Relaxed structures: Cmcm ZrSi(010) on P63mc InN(11-20)

5 cells of ZrSi(010) on 2 of InN(11-20), with [201] along [1-101]; the film is strained by +3.1% and −3.5% in the plane and +0.1% along its normal. The learned potential PET-MAD placed the film on the substrate, for up to three pairs of terminations. DFT then relaxed up to 6 Å on each side of the interface, with the rest of the substrate held and the rest of the film rigid, and the same atoms of each slab alone.

The interface (52 In, 52 N, 30 Si and 30 Zr atoms), relaxed in r2SCAN+rVV10:
164
Lattice="5.723 6.1322 0 -5.723 6.1322 0 0 0 50.4" pbc="T T F"
N 0.711 1.997 6.974
N -2.15 4.13 6.977
N 3.573 4.13 6.977
N 0.712 8.13 6.974
In -0.124 3.882 7.227
In -2.986 8.377 7.224
In 2.737 8.377 7.224
In -0.124 10.014 7.227
In 0.01 0.993 8.727
In -2.851 5.137 8.729
In 2.872 5.137 8.729
In 0.01 7.125 8.727
N 0.709 5.1 8.772
N -2.153 7.163 8.772
N 3.57 7.163 8.772
N 0.709 11.232 8.772
N 0.695 2.032 10.528
N -2.167 4.099 10.529
N 3.556 4.099 10.529
N 0.695 8.164 10.528
In 0.003 4.077 10.567
In -2.858 8.185 10.566
In 2.865 8.185 10.566
In 0.003 10.209 10.567
In 0.011 1.022 12.308
In -2.851 5.11 12.308
N 0.705 5.11 12.308
In 2.872 5.11 12.308
N -2.157 7.154 12.308
In 0.011 7.154 12.308
N 3.566 7.154 12.308
N 0.705 11.242 12.308
N 0.705 2.044 14.078
N -2.157 4.088 14.078
In 0.011 4.088 14.078
N 3.566 4.088 14.078
In -2.851 8.176 14.078
N 0.705 8.176 14.078
In 2.872 8.176 14.078
In 0.011 10.22 14.078
In 0.011 1.022 15.848
In -2.851 5.11 15.848
N 0.705 5.11 15.848
In 2.872 5.11 15.848
N -2.157 7.154 15.848
In 0.011 7.154 15.848
N 3.566 7.154 15.848
N 0.705 11.242 15.848
N 0.705 2.044 17.618
N -2.157 4.088 17.618
In 0.011 4.088 17.618
N 3.566 4.088 17.618
In -2.851 8.176 17.618
N 0.705 8.176 17.618
In 2.872 8.176 17.618
In 0.011 10.22 17.618
In 0.011 1.022 19.388
In -2.851 5.11 19.388
N 0.705 5.11 19.388
In 2.872 5.11 19.388
N -2.157 7.154 19.388
In 0.011 7.154 19.388
N 3.566 7.154 19.388
N 0.705 11.242 19.388
N 0.705 2.044 21.159
N -2.157 4.088 21.159
In 0.011 4.088 21.159
N 3.566 4.088 21.159
In -2.851 8.176 21.159
N 0.705 8.176 21.159
In 2.872 8.176 21.159
In 0.011 10.22 21.159
In 0.011 1.022 22.929
In -2.851 5.11 22.929
N 0.705 5.11 22.929
In 2.872 5.11 22.929
N -2.157 7.154 22.929
In 0.011 7.154 22.929
N 3.566 7.154 22.929
N 0.705 11.242 22.929
N 0.693 2.043 24.669
N -2.166 4.086 24.71
In 0.002 4.079 24.671
N 3.57 4.081 24.701
In -2.875 8.182 24.668
N 0.705 8.183 24.736
In 2.882 8.169 24.703
In 0.011 10.237 24.692
N 0.71 5.111 26.446
N -2.161 7.12 26.41
N 0.72 11.33 26.437
In -2.837 5.079 26.505
In 2.875 5.093 26.474
In -0.008 7.12 26.476
N 3.575 7.121 26.469
In 0.066 1.155 26.577
In 0.128 3.748 28.015
In -0.003 10.298 28.131
N -2.12 3.878 28.177
N 3.562 4.08 28.235
In 2.744 7.979 28.241
In -2.795 8.128 28.171
N 0.445 8.186 28.386
N 0.618 1.002 29.715
Si -0.538 7.466 29.797
Si -2.191 4.155 29.96
Si 1.195 2.69 30.277
Zr 3.538 4.102 30.37
Si 2.302 6.501 30.371
Si 0.241 11.63 30.366
Zr -3.096 6.571 30.844
Zr 1.319 9.111 30.931
Zr -1.135 1.623 30.954
Zr 0.152 5.135 30.966
Zr -0.937 7.799 32.875
Zr 1.307 2.872 32.989
Zr -2.125 4.092 32.975
Zr 0.177 11.458 33.025
Zr 2.442 6.559 33.058
Si -0.977 1.643 33.64
Si 3.603 4.088 33.564
Si 0.158 5.327 33.647
Si -3.239 6.57 33.597
Si 1.317 9.011 33.63
Si 0.744 1.036 35.195
Si 1.889 4.715 35.195
Si -1.545 5.942 35.195
Si 3.033 8.395 35.195
Si -0.401 9.621 35.195
Zr -0.4 3.489 35.86
Zr -3.834 4.716 35.86
Zr 4.179 5.942 35.86
Zr 0.745 7.169 35.86
Zr -2.689 8.395 35.86
Zr 0.744 1.036 37.938
Zr 1.889 4.715 37.938
Zr -1.545 5.942 37.938
Zr 3.034 8.395 37.938
Zr -0.4 9.621 37.938
Si -0.4 3.489 38.602
Si -3.834 4.715 38.602
Si 4.178 5.941 38.602
Si 0.744 7.168 38.602
Si -2.69 8.394 38.602
Si 1.318 2.876 40.176
Si -2.116 4.102 40.176
Si 2.463 6.555 40.176
Si -0.971 7.782 40.176
Si 0.173 11.461 40.176
Zr -0.97 1.649 40.77
Zr 3.608 4.101 40.77
Zr 0.174 5.328 40.77
Zr -3.259 6.554 40.77
Zr 1.319 9.007 40.77
Zr 1.32 2.874 42.955
Zr -2.114 4.1 42.955
Zr 2.465 6.553 42.955
Zr -0.969 7.779 42.955
Zr 0.175 11.459 42.955
Si -0.969 1.647 43.473
Si 3.609 4.1 43.473
Si 0.176 5.326 43.473
Si -3.258 6.553 43.473
Si 1.32 9.006 43.473

The strained slab of Cmcm ZrSi(010) alone (30 Si and 30 Zr atoms), relaxed in r2SCAN+rVV10:
60
Lattice="5.723 6.1322 0 -5.723 6.1322 0 0 0 26.88" pbc="T T F"
Si 1.428 2.853 6.826
Si -2.005 4.08 6.826
Si 2.573 6.533 6.826
Si -0.861 7.759 6.826
Si 0.284 11.438 6.826
Zr -0.861 1.627 7.358
Zr 3.717 4.08 7.358
Zr 0.284 5.306 7.358
Zr -3.15 6.533 7.358
Zr 1.428 8.986 7.358
Zr 1.428 2.854 9.552
Zr -2.006 4.08 9.552
Zr 2.572 6.533 9.552
Zr -0.862 7.76 9.552
Zr 0.283 11.439 9.552
Si -0.862 1.627 10.141
Si 3.717 4.08 10.141
Si 0.283 5.307 10.141
Si -3.151 6.533 10.141
Si 1.428 8.986 10.141
Si 0.855 1.014 11.737
Si 2 4.693 11.737
Si -1.434 5.92 11.737
Si 3.144 8.373 11.737
Si -0.29 9.599 11.737
Zr -0.289 3.467 12.401
Zr -3.723 4.694 12.401
Zr 4.289 5.92 12.401
Zr 0.856 7.147 12.401
Zr -2.578 8.373 12.401
Zr 0.855 1.014 14.479
Zr 2 4.694 14.479
Zr -1.434 5.92 14.479
Zr 3.144 8.373 14.479
Zr -0.289 9.599 14.479
Si -0.29 3.467 15.143
Si -3.723 4.693 15.143
Si 4.289 5.919 15.143
Si 0.855 7.146 15.143
Si -2.579 8.372 15.143
Si 1.429 2.854 16.717
Si -2.005 4.08 16.717
Si 2.573 6.533 16.717
Si -0.86 7.76 16.717
Si 0.284 11.439 16.717
Zr -0.859 1.627 17.311
Zr 3.719 4.08 17.311
Zr 0.285 5.306 17.311
Zr -3.148 6.532 17.311
Zr 1.43 8.985 17.311
Zr 1.431 2.852 19.496
Zr -2.003 4.078 19.496
Zr 2.575 6.531 19.496
Zr -0.858 7.758 19.496
Zr 0.286 11.437 19.496
Si -0.858 1.625 20.014
Si 3.72 4.078 20.014
Si 0.287 5.304 20.014
Si -3.147 6.531 20.014
Si 1.431 8.984 20.014
